Relaxed surfaces of PInS2Se2 (P1)

Miller indices refer to the conventional cell with roughly a = 5.7 Å, b = 5.7 Å, c = 6.2 Å, alpha = 118.1°, beta = 118.1°, gamma = 90.0°. A slab's termination, or an adsorbate's site, needn't be the most stable one. Unless it was free, the lattice is the bulk crystal's, which may come from another functional.

A (110) slab (7 In, 7 P, 14 S and 14 Se atoms), relaxed in r2SCAN+rVV10 with the first 12 atoms held:
42
Lattice="6.1902 0 0 -0.0212 8.0232 0 0 0 35.247" pbc="T T F"
Se 1.109 1.778 16.141
S 4.09 4.15 16.115
S 0.832 6.233 16.504
Se 3.861 7.728 16.484
In 4.9 2.004 17.072
P 1.762 7.947 17.107
S 1.455 0.125 19.106
Se 4.642 5.776 19.132
S 4.388 2.207 19.494
Se 1.226 3.703 19.474
P 5.317 3.922 20.097
In 2.243 6.002 20.062
S 2.939 2.402 7.002
Se 3.256 5.994 7.076
Se 6.049 3.635 7.288
P 3.888 3.93 7.729
In 1.259 5.365 8.58
S 3.483 4.251 9.814
Se 0.289 1.766 9.979
S 0 6.271 10.485
Se 3.063 7.788 10.472
In 4.083 2.11 10.974
P 0.954 8.002 11.082
S 0.581 0.208 13.07
Se 3.758 5.823 13.11
S 3.512 2.259 13.415
Se 0.35 3.755 13.481
P 4.426 3.965 14.101
In 1.356 6.073 14.068
S 4.986 4.184 22.094
Se 1.872 1.849 22.304
S 1.687 6.246 22.519
Se 4.662 7.823 22.524
P 2.569 8 23.184
In 5.666 2.085 23.333
Se 5.401 5.646 25.042
S 2.158 7.977 25.19
In 2.886 5.609 25.385
S 4.946 2.184 25.678
Se 1.808 3.483 26.119
P 5.781 3.931 26.467
S 5.211 4.191 28.282
